Relaxed surfaces of ThTe4 (P4/nbm)

Miller indices refer to the conventional cell with roughly a = 6.8 Å, c = 8.0 Å. A slab's termination, or an adsorbate's site, needn't be the most stable one. Unless it was free, the lattice is the bulk crystal's, which may come from another functional.

A (001) slab (16 Te and 4 Th atoms), relaxed in r2SCAN:
20
Lattice="6.8498 0 0 0 6.8498 0 0 0 27.2991" pbc="T T F"
Te 6.127 0.723 7.804
Te 4.148 2.702 7.804
Te 0.723 4.148 7.804
Te 2.702 6.127 7.804
Th 1.712 1.712 9.728
Th 5.137 5.137 9.728
Te 4.149 0.724 11.653
Te 6.126 2.701 11.653
Te 2.701 4.149 11.653
Te 0.724 6.126 11.653
Te 6.126 0.724 15.646
Te 4.149 2.701 15.646
Te 0.724 4.149 15.646
Te 2.701 6.126 15.646
Th 1.712 1.712 17.571
Th 5.137 5.137 17.571
Te 4.148 0.723 19.495
Te 6.127 2.702 19.495
Te 2.702 4.148 19.495
Te 0.723 6.127 19.495

A (110) slab (24 Te and 6 Th atoms), relaxed in r2SCAN:
30
Lattice="7.8261 0 0 0 9.6871 0 0 0 30.1506" pbc="T T F"
Te 7.018 2.421 7.993
Te 0.808 7.266 7.993
Te 1.76 2.422 8.951
Te 6.066 7.265 8.951
Th 0 0 10.244
Th 0 4.844 10.244
Te 5.934 2.422 11.179
Te 1.892 7.265 11.179
Te 1.905 1.021 12.639
Te 1.904 3.823 12.639
Te 5.922 5.864 12.639
Te 5.921 8.666 12.639
Te 5.88 2.422 14.025
Te 1.946 7.265 14.025
Th 0 0 15.075
Th 0 4.844 15.075
Te 1.946 2.422 16.126
Te 5.88 7.265 16.126
Te 5.921 1.021 17.511
Te 5.922 3.823 17.511
Te 1.904 5.864 17.511
Te 1.905 8.666 17.511
Te 1.892 2.422 18.972
Te 5.934 7.265 18.972
Th 0 0 19.907
Th 0 4.844 19.907
Te 6.066 2.422 21.2
Te 1.76 7.265 21.2
Te 0.808 2.421 22.157
Te 7.018 7.266 22.157
